Relaxed structures from a DFT study of these cases:
- an O vacancy with 2 N in place of 2 O beside it near the interface of amorphous Al2O3 on amorphous InGaZn4O7
- an O vacancy near the interface of amorphous Al2O3 on amorphous InGaZn4O7

They can include metastable forms and reference structures, such as a clean host or a free molecule. Learned potentials proposed many of the starting structures, and made any amorphous part.

A periodic cell (Al52Ga11In11N2O152Zn44, charge +3, net moment 1 μB), relaxed in HSE06:
272
Lattice="11 0 0 0 11 0 0 0 25.5228" pbc="T T T"
O 2.244 0.359 0.034
Zn 3.621 4.423 0.028
Al 3.684 1.383 0.052
Zn 0.616 1.373 0.195
O 5.585 3.954 0.155
O 8.609 7.769 0.17
Al 10.759 4.6 0.311
Zn 5.151 8.666 0.35
Zn 2.288 7.019 0.388
Zn 10.572 7.939 0.368
Ga 6.706 0.522 0.494
O 7.051 9.749 0.567
In 7.616 5.836 0.651
O 3.269 8.874 0.778
Zn 8.666 2.342 1.396
O 3.042 5.629 1.426
O 6.068 7.214 1.406
O 4 1.913 1.711
O 10.469 1.582 1.819
O 6.915 1.383 2.107
O 7.807 4.017 2.067
O 10.927 4.487 2.094
O 0.915 7.627 2.081
In 7.776 8.461 2.108
In 5.773 3.218 2.245
Zn 4.512 6.547 2.358
Zn 1.397 5.717 2.559
O 8.744 6.625 2.594
Zn 2.405 8.912 2.603
Zn 10.693 10.922 2.777
Ga 3.079 0.979 3.034
O 9.546 9.37 2.973
O 1.691 10.7 3.042
Zn 0.353 2.83 3.151
O 4.936 4.899 3.298
Zn 10.492 7.672 3.483
O 3.814 7.904 3.631
In 8.937 4.849 3.67
O 6.962 9.56 3.651
O 4.414 0.019 3.845
Zn 6.33 0.629 3.832
O 2.19 2.438 3.83
O 5.534 2.537 4.368
Zn 5.277 8.96 4.444
In 3.489 3.878 4.54
O 1.962 5.448 4.458
Ga 8.649 9.97 4.617
O 10.216 3.427 4.684
O 10.276 0.153 4.795
O 0.949 8.381 4.842
Zn 5.762 5.749 4.853
Zn 1.08 10.336 5.044
O 9.957 6.333 5.1
Zn 2.63 7.289 5.079
O 7.574 5.028 5.324
O 7.643 0.365 5.389
O 6.348 7.383 5.609
Zn 4.258 0.503 5.718
In 0.38 4.854 5.756
Zn 9.346 1.495 5.921
O 8.916 8.635 5.872
Ga 8.12 6.873 5.981
O 4.61 4.642 6.072
O 2.383 0.238 6.198
In 6.413 3.239 6.167
O 4.972 9.715 6.229
In 10.779 7.96 6.553
Zn 1.375 1.676 6.835
O 1.688 3.572 6.782
O 3.217 7.65 6.891
Zn 6.589 10.693 6.905
O 5.368 1.414 7.089
O 8.131 2.434 7.135
Zn 5.291 8.066 7.225
Zn 2.799 9.567 7.37
O 0.48 6.163 7.501
O 10.645 1.422 7.599
O 0.805 9.352 7.601
O 8.591 6.856 7.851
Zn 4.569 5.058 7.969
O 6.142 3.964 8.221
Zn 2.233 6.816 8.3
Zn 9.616 2.807 8.498
O 6.709 9.537 8.464
Zn 4.119 1.16 8.567
Ga 1.841 3.802 8.613
O 5.526 6.694 8.566
Zn 10.973 10.754 8.57
Zn 6.83 2.204 8.693
Zn 7.205 5.568 8.737
O 3.77 10.274 8.94
Zn 10.163 5.714 8.98
O 2.583 2.19 9.106
O 3.024 5.095 9.167
O 8.702 4.422 9.275
In 8.21 8.409 9.328
O 0.291 3.964 9.553
O 9.492 10.028 9.729
O 5.592 1.297 9.965
O 2.216 7.688 9.986
Zn 5.619 10.186 10.033
O 8.45 1.93 10.066
O 1.097 10.956 10.2
Zn 5.372 7.292 10.364
O 10.264 6.966 10.499
In 2.747 9.587 10.646
O 7.402 6.965 10.653
Ga 8.486 0.255 10.782
Ga 8.285 3.61 10.905
In 1.98 1.675 11.025
Zn 3.349 5.025 11.176
Ga 0.944 7.196 11.17
O 4.662 8.863 11.261
O 7.203 10.087 11.262
O 6.53 3.752 11.431
Zn 10.828 10.112 11.382
Ga 5.354 2.31 11.456
Zn 0.241 4.293 11.534
O 3.718 3.144 11.865
O 9.382 4.65 11.942
O 4.758 6.137 11.891
Zn 8.903 6.709 11.948
O 3.072 0.21 11.992
O 1.605 5.666 12.087
O 0.884 8.746 12.145
O 9.565 0.241 12.286
O 0.587 2.523 12.296
Zn 6.397 5.43 12.401
O 5.486 1.223 12.981
Zn 4.713 7.861 12.982
Zn 7.626 9.538 13.023
O 8.199 2.425 13.244
Ga 9.987 1.781 13.304
Al 3.986 0.33 13.43
O 8.959 8.142 13.488
O 7.694 5.821 13.729
Zn 8.808 4.301 13.826
Zn 10.903 8.452 13.816
Zn 4.157 3.269 13.9
Al 1.957 5.997 13.945
O 3.023 7.406 13.86
Zn 1.46 2.485 14.23
O 6.364 8.257 14.185
O 2.541 4.297 14.312
O 4.225 9.795 14.313
O 0.176 0.993 14.419
Ga 6.838 1.748 14.372
O 0.324 6.624 14.353
O 10.36 3.498 14.489
O 7.109 10.733 14.625
O 3.207 1.336 14.682
Al 7.852 7.291 14.781
O 1.254 9.49 14.938
Al 2.852 8.751 14.968
N 5.424 2.7 15.315
Al 5.785 9.613 15.297
Al 0.325 10.817 15.646
O 8.05 1.722 15.893
O 9.656 10.107 15.959
O 2.026 6.079 16.081
O 6.766 6.473 16.148
Al 0.338 6.661 16.127
Al 8.135 10.977 16.079
Al 4.277 1.385 16.153
Al 10.669 3.666 16.17
Al 2.688 4.443 16.207
O 4.413 5.086 16.169
O 9.142 7.37 16.229
O 1.395 3.148 16.276
Al 5.797 4.046 16.521
N 7.276 5.265 16.499
O 5.2 10.931 16.515
O 3.348 8.322 16.59
O 6.742 9.028 16.74
O 10.438 5.302 16.768
O 0.704 0.505 17.144
Al 9.794 8.771 17.116
O 0.454 8.146 17.159
O 9.773 2.863 17.377
Al 3.571 6.344 17.432
O 3.275 1.54 17.648
Al 1.512 1.928 17.598
Al 8.873 5.727 17.556
Al 8.109 2.142 17.662
O 7.731 0.214 17.838
Al 6.457 7.602 17.879
Al 2.094 8.627 17.873
O 6.474 3.029 17.958
O 2.978 4.626 17.977
Al 6.087 10.38 18.015
O 5.129 6.503 18.364
O 7.836 6.764 18.599
O 2.577 7.169 18.658
O 9.504 9.446 18.722
O 2.428 10.094 18.765
O 1.09 2.897 18.989
O 5.791 8.919 18.997
O 9.178 4.692 19.066
Al 3.476 0.5 19.156
Al 10.188 3.163 19.196
O 5.253 0.404 19.278
O 8.856 1.89 19.298
Al 9.104 0.135 19.413
Al 5.866 3.209 19.642
Al 2.523 4.155 19.59
O 4.047 3.088 20.039
O 0.846 8.467 20.046
O 6.51 4.803 20.1
O 1.154 5.327 20.065
Al 5.232 6.004 20.081
Al 10.121 8.547 20.114
Al 8.206 5.706 20.174
O 10.794 0.274 20.274
Al 2.083 6.963 20.339
Al 1.351 10.177 20.382
O 9.43 7.042 20.485
O 3.622 5.59 20.622
Al 5.012 8.724 20.583
O 7.824 10.75 20.595
O 2.568 0.497 20.703
Al 6.224 0.432 20.916
O 10.548 3.11 21.003
O 3.315 8.394 20.988
O 6.086 2.182 21.067
O 5.889 7.266 21.139
Al 0.59 4.454 21.458
O 5.319 10.08 21.611
Al 10.824 1.479 21.674
O 9.653 9.244 21.674
Al 4.435 2.668 21.793
O 2.219 3.824 21.981
O 8.42 5.611 22.03
O 1.879 6.67 22.134
Al 9.109 7.331 22.215
O 1.09 10.086 22.304
Al 8.473 10.486 22.269
Al 2.466 0.368 22.512
O 9.315 1.137 22.521
Al 3.343 5.366 22.5
O 4.086 1.195 22.694
O 4.785 4.12 22.782
Al 3.016 8.113 22.755
O 6.893 0.387 22.94
O 1.178 1.641 22.888
O 10.817 4.899 22.983
O 7.695 8.013 22.966
O 4.274 6.87 23.117
Al 6.036 7.276 23.058
Al 8.996 4.636 23.349
O 10.51 7.546 23.295
Al 10.716 9.363 23.348
O 7.616 3.421 23.39
Al 5.127 10.615 23.373
Al 7.976 1.704 23.534
O 3.332 9.913 23.488
Al 1.742 3.278 23.74
Al 0.886 6.39 23.665
O 9.032 9.974 23.916
Al 6.102 4.268 23.985
O 2.348 5.103 24.061
O 5.816 8.916 24.061
O 6.606 5.931 24.176
O 2.013 7.904 24.227
Al 7.765 8.911 24.556
O 3.112 2.754 24.726
Al 2.197 9.626 25.007
O 5.112 0.461 25.068
O 0.469 3.184 25.054
O 9.13 4.761 25.131
O 0.378 9.593 25.054
O 8.064 1.504 25.257
O 0.415 6.176 25.419

A periodic cell (Al52Ga11In11N2O152Zn44, charge +2), relaxed in HSE06:
272
Lattice="11 0 0 0 11 0 0 0 25.5228" pbc="T T T"
O 2.256 0.338 0.038
Zn 3.64 4.41 0.028
Al 3.698 1.361 0.058
Zn 0.632 1.358 0.205
O 5.6 3.932 0.153
O 8.624 7.754 0.17
Al 10.783 4.585 0.308
Zn 5.161 8.649 0.348
Zn 2.304 7.004 0.38
Zn 10.587 7.922 0.377
Ga 6.718 0.51 0.497
O 7.067 9.737 0.565
In 7.634 5.823 0.653
O 3.277 8.858 0.778
Zn 8.674 2.332 1.404
O 3.053 5.62 1.425
O 6.074 7.204 1.407
O 4.013 1.892 1.715
O 10.479 1.572 1.822
O 6.923 1.374 2.108
O 7.816 4.01 2.07
O 10.95 4.479 2.085
O 0.914 7.621 2.084
In 7.785 8.452 2.11
In 5.78 3.211 2.252
Zn 4.515 6.548 2.367
Zn 1.405 5.715 2.562
O 8.745 6.613 2.586
Zn 2.404 8.912 2.606
Zn 10.705 10.918 2.796
Ga 3.081 0.973 3.045
O 9.55 9.366 2.972
O 1.695 10.694 3.06
Zn 0.353 2.83 3.156
O 4.934 4.895 3.299
Zn 10.5 7.676 3.506
O 3.812 7.906 3.636
O 6.962 9.562 3.64
In 8.93 4.853 3.686
Zn 6.329 0.638 3.847
O 2.196 2.447 3.812
O 4.416 0.024 3.861
O 5.557 2.544 4.364
In 3.479 3.881 4.546
O 1.962 5.456 4.462
Zn 5.285 8.958 4.452
Ga 8.641 9.973 4.613
O 10.214 3.433 4.676
O 10.264 0.155 4.8
Zn 5.753 5.744 4.86
O 0.933 8.383 4.861
O 9.961 6.328 5.098
Zn 2.617 7.305 5.088
Zn 1.053 10.339 5.102
O 7.569 5.042 5.333
O 7.641 0.363 5.397
O 6.327 7.386 5.606
Zn 4.25 0.491 5.739
In 0.376 4.856 5.762
O 8.905 8.625 5.847
Zn 9.348 1.487 5.95
Ga 8.096 6.881 6.003
O 4.6 4.64 6.073
O 2.377 0.252 6.221
In 6.412 3.238 6.18
O 4.999 9.726 6.231
In 10.75 7.95 6.578
O 1.68 3.581 6.784
O 3.19 7.686 6.898
Zn 6.599 10.708 6.932
Zn 1.4 1.671 6.959
O 5.361 1.426 7.087
O 8.125 2.438 7.141
Zn 5.279 8.091 7.234
Zn 2.747 9.581 7.406
O 0.475 6.166 7.516
O 10.627 1.436 7.625
O 0.745 9.412 7.563
O 8.597 6.893 7.859
Zn 4.567 5.067 7.972
O 6.147 3.995 8.213
Zn 2.23 6.828 8.314
Zn 9.602 2.829 8.521
O 6.719 9.542 8.484
Zn 4.113 1.179 8.568
Ga 1.824 3.843 8.614
O 5.498 6.713 8.552
Zn 10.931 10.765 8.621
Zn 6.829 2.254 8.732
Zn 7.2 5.605 8.793
O 3.74 10.295 8.944
Zn 10.161 5.715 9.017
O 2.548 2.199 9.061
O 3.02 5.12 9.165
O 8.696 4.438 9.288
In 8.226 8.425 9.393
O 0.294 3.98 9.579
O 9.484 10.059 9.793
O 5.563 1.317 9.964
O 2.155 7.746 9.97
Zn 5.605 10.21 10.032
O 8.412 1.965 10.067
O 1.074 0.018 10.22
Zn 5.329 7.331 10.34
O 10.223 7.001 10.508
O 7.369 6.938 10.627
In 2.712 9.626 10.668
Ga 8.477 0.305 10.814
In 1.971 1.743 11.024
Ga 8.297 3.635 10.956
Zn 3.311 5.056 11.194
Ga 0.901 7.257 11.185
O 4.637 8.897 11.255
O 7.181 10.141 11.264
O 6.503 3.777 11.363
Ga 5.341 2.337 11.455
Zn 10.837 10.271 11.507
Zn 0.224 4.341 11.596
O 3.699 3.167 11.845
O 4.728 6.169 11.858
O 3.033 0.251 12.003
O 9.39 4.612 11.993
Zn 8.915 6.629 11.998
O 1.593 5.723 12.075
O 0.874 8.823 12.142
O 9.557 0.447 12.299
Zn 6.411 5.487 12.276
O 0.637 2.59 12.352
O 5.444 1.25 12.982
Zn 4.698 7.86 12.978
Zn 7.561 9.548 13.009
O 8.081 2.549 13.34
Al 3.958 0.345 13.435
Ga 9.916 1.996 13.386
O 8.945 8.239 13.419
O 7.709 5.947 13.563
O 2.996 7.436 13.839
Zn 10.856 8.5 13.815
Zn 4.166 3.295 13.904
Al 1.926 6.03 13.964
O 6.334 8.282 14.15
Zn 1.502 2.46 14.216
O 2.549 4.316 14.28
O 0.285 6.66 14.281
O 4.197 9.812 14.31
Ga 6.783 1.743 14.402
Zn 8.427 4.34 14.365
O 0.105 1.094 14.454
O 10.22 3.607 14.513
O 7.07 10.749 14.624
O 3.189 1.328 14.708
Al 7.872 7.321 14.733
O 1.237 9.549 14.927
Al 2.821 8.77 14.954
N 5.388 2.707 15.347
Al 5.762 9.605 15.28
Al 0.303 10.879 15.636
O 8.023 1.705 15.917
O 1.938 6.081 16.007
O 9.295 7.489 16.016
O 9.657 10.174 15.982
O 4.427 5.138 16.127
O 6.938 6.454 16.096
Al 0.195 6.706 16.064
Al 8.104 10.962 16.081
Al 4.282 1.382 16.17
O 1.393 3.166 16.248
Al 10.673 3.705 16.165
Al 2.681 4.484 16.156
N 7.479 5.059 16.26
Al 5.866 4.115 16.476
O 5.186 10.901 16.525
O 3.351 8.293 16.561
O 6.761 8.994 16.693
O 10.425 5.324 16.823
O 0.706 0.536 17.146
Al 9.823 8.79 17.075
O 0.475 8.16 17.153
O 9.726 2.936 17.37
Al 3.613 6.352 17.402
Al 1.537 1.947 17.57
Al 8.804 5.418 17.596
O 3.281 1.525 17.662
Al 8.096 2.123 17.665
O 7.71 0.173 17.849
Al 6.548 7.465 17.75
Al 2.096 8.59 17.845
O 2.982 4.634 17.927
O 6.481 3.019 17.966
Al 6.091 10.296 18
O 5.18 6.434 18.323
O 7.899 6.642 18.546
O 2.622 7.154 18.65
O 9.51 9.405 18.71
O 2.412 10.054 18.75
O 1.102 2.897 18.965
O 5.846 8.82 18.96
Al 3.468 0.446 19.134
Al 10.213 3.099 19.207
O 9.176 4.584 19.177
O 5.237 0.308 19.275
O 8.904 1.824 19.266
Al 9.106 0.078 19.392
Al 2.542 4.154 19.537
Al 5.868 3.207 19.629
O 4.05 3.092 20.02
O 6.521 4.784 20.124
O 1.185 5.3 20.07
Al 5.257 5.994 20.056
O 0.857 8.42 20.062
Al 10.131 8.506 20.097
Al 8.216 5.677 20.194
O 10.805 0.224 20.272
Al 2.116 6.942 20.329
Al 1.356 10.137 20.37
O 9.415 7.019 20.488
O 3.647 5.582 20.608
Al 5.056 8.697 20.551
O 7.832 10.726 20.594
O 2.575 0.46 20.691
Al 6.222 0.399 20.885
O 6.077 2.147 21.035
O 10.599 3.045 21.009
O 3.35 8.375 20.976
O 5.917 7.239 21.137
Al 0.626 4.402 21.45
O 5.351 10.041 21.611
Al 10.851 1.419 21.68
O 9.663 9.213 21.666
Al 4.43 2.654 21.774
O 2.257 3.789 21.994
O 8.435 5.594 22.054
O 1.911 6.649 22.129
Al 9.12 7.313 22.217
O 1.102 10.063 22.302
Al 8.482 10.457 22.263
Al 2.486 0.339 22.5
O 9.333 1.104 22.523
Al 3.369 5.345 22.491
O 4.101 1.173 22.675
Al 3.045 8.092 22.743
O 4.808 4.095 22.775
O 6.909 0.364 22.949
O 1.203 1.607 22.896
O 10.847 4.866 22.971
O 7.708 7.996 22.97
O 4.296 6.847 23.114
Al 6.054 7.254 23.053
O 10.531 7.519 23.287
Al 10.731 9.336 23.341
O 7.64 3.394 23.39
Al 9.027 4.609 23.35
Al 5.15 10.596 23.365
Al 7.997 1.676 23.537
O 3.351 9.896 23.481
Al 1.766 3.252 23.742
Al 0.911 6.369 23.653
O 9.049 9.949 23.911
Al 6.122 4.245 23.98
O 2.372 5.086 24.06
O 5.83 8.895 24.064
O 6.617 5.911 24.182
O 2.038 7.887 24.216
Al 7.777 8.896 24.557
O 3.134 2.734 24.732
O 0.394 9.567 25.048
Al 2.211 9.607 24.999
O 5.125 0.442 25.065
O 0.49 3.165 25.053
O 9.152 4.743 25.131
O 8.083 1.485 25.262
O 0.436 6.162 25.41

A periodic cell (Al52Ga11In11N2O152Zn44, charge +2), relaxed in HSE06:
272
Lattice="11 0 0 0 11 0 0 0 25.5228" pbc="T T T"
O 2.268 0.334 0.043
Zn 3.654 4.408 0.035
Al 3.709 1.357 0.067
Zn 0.642 1.352 0.209
O 5.613 3.928 0.156
O 8.631 7.751 0.173
Al 10.794 4.582 0.314
Zn 2.31 7.003 0.385
Zn 10.594 7.918 0.387
Zn 5.167 8.646 0.36
Ga 6.726 0.509 0.505
O 7.074 9.736 0.574
In 7.641 5.819 0.66
O 3.282 8.855 0.785
Zn 8.684 2.329 1.414
O 3.061 5.617 1.428
O 6.081 7.201 1.414
O 4.022 1.889 1.722
O 10.489 1.568 1.824
O 6.931 1.372 2.115
O 7.824 4.005 2.076
O 10.958 4.475 2.091
O 0.92 7.617 2.087
In 7.793 8.447 2.115
In 5.788 3.209 2.258
Zn 4.521 6.545 2.371
Zn 1.413 5.712 2.567
O 8.75 6.607 2.585
Zn 2.409 8.91 2.614
Zn 10.717 10.913 2.797
Ga 3.087 0.969 3.05
O 9.559 9.363 2.97
O 1.703 10.691 3.064
Zn 0.361 2.825 3.16
O 4.94 4.892 3.3
Zn 10.509 7.674 3.51
O 3.818 7.902 3.639
O 6.969 9.561 3.641
In 8.939 4.85 3.689
O 2.203 2.443 3.815
O 4.423 0.019 3.863
Zn 6.335 0.635 3.851
O 5.56 2.541 4.368
In 3.486 3.877 4.549
O 1.97 5.453 4.463
Zn 5.292 8.957 4.452
Ga 8.649 9.974 4.611
O 10.219 3.425 4.681
O 10.271 0.154 4.798
Zn 5.757 5.745 4.86
O 0.94 8.379 4.862
O 9.97 6.322 5.095
Zn 2.623 7.301 5.092
Zn 1.054 10.334 5.117
O 7.574 5.043 5.332
O 7.649 0.362 5.395
O 6.331 7.386 5.605
Zn 4.257 0.49 5.74
In 0.384 4.852 5.762
O 8.914 8.621 5.838
Zn 9.357 1.495 5.94
Ga 8.1 6.881 5.999
O 4.606 4.641 6.073
O 2.386 0.253 6.222
In 6.418 3.24 6.179
O 5.008 9.726 6.23
In 10.754 7.945 6.579
O 1.692 3.58 6.781
O 3.193 7.689 6.901
Zn 6.608 10.709 6.93
Zn 1.407 1.671 6.96
O 5.368 1.426 7.09
O 8.129 2.437 7.134
Zn 5.285 8.094 7.234
Zn 2.75 9.581 7.408
O 0.485 6.164 7.513
O 0.744 9.424 7.545
O 10.633 1.437 7.62
O 8.607 6.896 7.852
Zn 4.572 5.065 7.972
O 6.153 3.995 8.212
Zn 2.239 6.825 8.317
Zn 9.605 2.829 8.511
O 5.5 6.713 8.548
O 6.723 9.539 8.479
Zn 4.115 1.179 8.568
Ga 1.831 3.842 8.612
Zn 10.933 10.768 8.62
Zn 6.827 2.249 8.727
Zn 7.205 5.609 8.789
O 3.742 10.295 8.945
Zn 10.17 5.714 9.013
O 2.551 2.198 9.061
O 3.026 5.119 9.164
O 8.701 4.439 9.272
In 8.233 8.425 9.388
O 0.299 3.98 9.572
O 9.486 10.061 9.789
O 5.562 1.316 9.963
O 2.152 7.75 9.968
Zn 5.604 10.207 10.024
O 8.412 1.965 10.054
O 1.075 0.018 10.219
Zn 5.336 7.328 10.338
O 10.23 7 10.501
O 7.373 6.934 10.612
In 2.714 9.627 10.671
Ga 8.477 0.307 10.806
Ga 8.299 3.639 10.937
In 1.972 1.743 11.024
Zn 3.316 5.05 11.193
Ga 0.903 7.26 11.188
O 4.639 8.893 11.253
O 7.175 10.15 11.255
O 6.508 3.772 11.358
Ga 5.344 2.335 11.456
Zn 10.837 10.276 11.513
Zn 0.227 4.343 11.589
O 3.702 3.164 11.848
O 4.735 6.164 11.855
O 3.029 0.249 12.006
O 9.392 4.605 11.978
Zn 8.918 6.623 11.984
O 1.601 5.721 12.069
O 0.874 8.827 12.146
O 9.555 0.459 12.288
O 0.638 2.595 12.346
Zn 6.415 5.478 12.279
O 5.438 1.253 12.987
Zn 4.697 7.852 12.973
Zn 7.538 9.543 12.997
Al 3.952 0.345 13.439
Ga 9.908 2.003 13.383
O 8.074 2.55 13.356
O 8.934 8.243 13.372
O 7.72 5.943 13.551
O 2.995 7.44 13.832
Zn 10.835 8.502 13.814
Zn 4.164 3.276 13.912
Al 1.929 6.031 13.957
O 6.328 8.267 14.149
Zn 1.485 2.473 14.215
O 2.547 4.31 14.281
O 0.29 6.662 14.261
O 4.189 9.811 14.311
O 0.103 1.093 14.437
Ga 6.787 1.722 14.408
Zn 8.406 4.334 14.388
O 10.221 3.618 14.505
O 7.047 10.731 14.618
O 3.183 1.328 14.716
Al 7.89 7.32 14.715
Al 2.811 8.771 14.95
O 1.228 9.558 14.941
Al 5.75 9.584 15.28
N 5.392 2.69 15.36
Al 0.28 10.892 15.637
O 8.035 1.647 15.916
O 9.33 7.543 15.931
O 1.941 6.097 15.992
Al 0.188 6.735 16.044
O 9.647 10.184 15.998
O 4.423 5.139 16.118
O 6.97 6.444 16.088
Al 8.064 10.903 16.1
Al 4.283 1.367 16.175
Al 10.65 3.766 16.157
Al 2.668 4.496 16.151
N 7.484 5.045 16.248
O 1.356 3.187 16.252
Al 5.861 4.117 16.465
O 5.173 10.875 16.537
O 3.358 8.292 16.557
O 6.791 8.992 16.688
O 10.449 5.38 16.842
O 0.638 0.598 17.142
Al 9.828 8.783 17.065
O 0.481 8.17 17.154
O 9.469 3.243 17.324
Al 3.626 6.358 17.392
Al 1.538 1.962 17.56
Al 8.06 2.108 17.638
Al 8.831 5.182 17.642
O 3.27 1.516 17.663
Al 6.606 7.413 17.735
Al 2.099 8.581 17.838
O 7.677 0.163 17.869
O 2.981 4.634 17.92
O 6.47 3.011 17.974
Al 6.084 10.267 18.01
O 5.197 6.422 18.311
O 7.929 6.53 18.518
O 2.634 7.152 18.651
O 9.511 9.389 18.706
O 2.387 10.055 18.739
O 1.058 2.917 18.931
O 5.885 8.786 18.965
Al 3.457 0.43 19.134
O 9.024 1.786 19.14
O 5.219 0.27 19.285
Al 10.232 3.106 19.264
O 9.228 4.568 19.328
Al 9.13 0.056 19.378
Al 2.56 4.183 19.542
Al 5.853 3.212 19.631
O 4.039 3.089 20.02
Al 5.266 5.994 20.05
O 6.517 4.776 20.136
O 1.193 5.293 20.086
O 0.859 8.405 20.079
Al 10.132 8.508 20.107
Al 8.212 5.69 20.217
O 10.815 0.197 20.285
Al 2.121 6.944 20.333
Al 1.359 10.123 20.38
O 9.373 7.051 20.499
O 3.654 5.579 20.602
Al 5.078 8.689 20.553
O 7.854 10.765 20.595
O 2.577 0.448 20.695
Al 6.225 0.393 20.885
O 6.073 2.141 21.021
O 10.639 3.002 21.043
O 3.365 8.377 20.975
O 5.93 7.227 21.141
Al 0.639 4.386 21.465
O 5.38 10.024 21.62
Al 10.88 1.378 21.71
O 9.669 9.222 21.677
Al 4.428 2.652 21.777
O 2.275 3.78 22.004
O 8.437 5.606 22.08
O 1.926 6.647 22.133
Al 9.119 7.321 22.232
O 1.107 10.064 22.312
Al 8.489 10.463 22.27
Al 2.505 0.327 22.508
O 9.35 1.099 22.542
Al 3.38 5.342 22.497
O 4.118 1.163 22.671
Al 3.058 8.089 22.746
O 4.819 4.092 22.775
O 1.229 1.593 22.92
O 6.92 0.368 22.955
O 10.856 4.865 22.974
O 7.709 8.008 22.978
O 4.307 6.844 23.114
Al 6.064 7.251 23.061
O 10.54 7.519 23.289
O 7.651 3.392 23.393
Al 9.037 4.609 23.359
Al 10.735 9.335 23.352
Al 5.166 10.59 23.372
Al 8.011 1.675 23.549
O 3.363 9.891 23.483
Al 0.92 6.368 23.656
Al 1.785 3.246 23.755
O 9.056 9.95 23.922
Al 6.133 4.242 23.983
O 2.384 5.083 24.065
O 5.833 8.893 24.076
O 6.622 5.91 24.192
O 2.048 7.885 24.218
Al 7.783 8.898 24.568
O 3.156 2.731 24.736
Al 2.22 9.603 25.005
O 5.136 0.44 25.07
O 0.506 3.163 25.06
O 9.162 4.738 25.139
O 0.402 9.564 25.056
O 8.092 1.484 25.272
O 0.444 6.16 25.412
